Relaxed crystal structures

Ga2S3 (R-3m), relaxed in optB86b-vdW:
{"group": "R-3m", "cell": {"a": 3.552, "c": 26.074}, "sites": [["Ga", "6c", 0, 0, 0.3986], ["S", "3a", 0, 0, 0], ["S", "6c", 0, 0, 0.2238]]}

In2Se3 (R-3m), relaxed in optB86b-vdW:
{"group": "R-3m", "cell": {"a": 3.992, "c": 27.616}, "sites": [["In", "6c", 0, 0, 0.4006], ["Se", "3a", 0, 0, 0], ["Se", "6c", 0, 0, 0.217]]}

In2Se3 (P63mc), relaxed in optB86b-vdW:
{"group": "P6_3mc", "cell": {"a": 3.987, "c": 18.62}, "sites": [["Se", "2a", 0, 0, 0.0772], ["In", "2b", "1/3", "2/3", 0.15], ["Se", "2b", "1/3", "2/3", 0.7502], ["In", "2a", 0, 0, 0.3499], ["Se", "2b", "1/3", "2/3", 0.423]]}

In2Se3 (Cmc21), relaxed in optB86b-vdW:
{"group": "Cmc2_1", "cell": {"a": 3.962, "b": 7.031, "c": 18.824}, "sites": [["Se", "4a", 0, -0.0114, 0.079], ["In", "4a", 0, 0.3159, 0.1497], ["Se", "4a", 0, 0.5874, 0.2515], ["In", "4a", 0, -0.0051, 0.3526], ["Se", "4a", 0, 0.3187, 0.4241]]}

In2Te3 (P63mc), relaxed in optB86b-vdW:
{"group": "P6_3mc", "cell": {"a": 4.291, "c": 19.371}, "sites": [["Te", "2a", 0, 0, 0.0766], ["In", "2b", "1/3", "2/3", 0.1554], ["Te", "2b", "1/3", "2/3", 0.7556], ["In", "2a", 0, 0, 0.3555], ["Te", "2b", "1/3", "2/3", 0.4357]]}

Tl2S3 (P63mc), relaxed in optB86b-vdW:
{"group": "P6_3mc", "cell": {"a": 3.956, "c": 17.351}, "sites": [["S", "2a", 0, 0, 0.0768], ["Tl", "2b", "1/3", "2/3", 0.1517], ["S", "2b", "1/3", "2/3", 0.7557], ["Tl", "2a", 0, 0, 0.3587], ["S", "2b", "1/3", "2/3", 0.4348]]}

In2Se3 (Cm), relaxed in optB86b-vdW:
{"group": "Cm", "cell": {"a": 7.022, "b": 3.962, "c": 18.85, "beta": 90.67}, "sites": [["Se", "2a", 0, 0, 0.079], ["In", "2a", 0.3297, 0, 0.1499], ["Se", "2a", 0.6063, 0, 0.251], ["In", "2a", 0.0164, 0, 0.3524], ["Se", "2a", 0.3429, 0, 0.4237], ["Se", "2a", 0.01, 0, 0.5793], ["In", "2a", 0.6881, 0, 0.6504], ["Se", "2a", 0.2853, 0, 0.752], ["In", "2a", 1.0132, 0, 0.8527], ["Se", "2a", 0.6877, 0, 0.9239]]}

In2Te3 (Cm), relaxed in r2SCAN+rVV10:
{"group": "Cm", "cell": {"a": 7.518, "b": 4.241, "c": 20.526, "beta": 90.8}, "sites": [["Te", "2a", 0, 0, 0.0755], ["In", "2a", 0.3285, 0, 0.1457], ["Te", "2a", 0.5859, 0, 0.2481], ["In", "2a", 0.0006, 0, 0.3471], ["Te", "2a", 0.3252, 0, 0.4188], ["Te", "2a", -0.0072, 0, 0.576], ["In", "2a", 0.6739, 0, 0.6472], ["Te", "2a", 0.2667, 0, 0.7467], ["In", "2a", 0.0113, 0, 0.8479], ["Te", "2a", 0.6876, 0, 0.9185]]}

In2Se3 (Cm), relaxed in optB86b-vdW:
{"group": "Cm", "cell": {"a": 7.025, "b": 3.963, "c": 37.664, "beta": 90.38}, "sites": [["Se", "2a", 0, 0, 0], ["In", "2a", 0.3287, 0, 0.0354], ["Se", "2a", 0.6031, 0, 0.0862], ["In", "2a", 0.012, 0, 0.1368], ["Se", "2a", 0.3372, 0, 0.1725], ["Se", "2a", 0.0315, 0, 0.2499], ["In", "2a", 0.7054, 0, 0.2854], ["Se", "2a", 0.4343, 0, 0.3361], ["In", "2a", 0.0285, 0, 0.3867], ["Se", "2a", 0.7059, 0, 0.4225], ["Se", "2a", 0.0178, 0, 0.4999], ["In", "2a", 0.3466, 0, 0.5354], ["Se", "2a", 0.6213, 0, 0.5861], ["In", "2a", 0.0298, 0, 0.6367], ["Se", "2a", 0.3552, 0, 0.6724], ["Se", "2a", 0.0179, 0, 0.7502], ["In", "2a", 0.695, 0, 0.7857], ["Se", "2a", 0.2904, 0, 0.8366], ["In", "2a", 0.0156, 0, 0.8869], ["Se", "2a", 0.6891, 0, 0.9225]]}
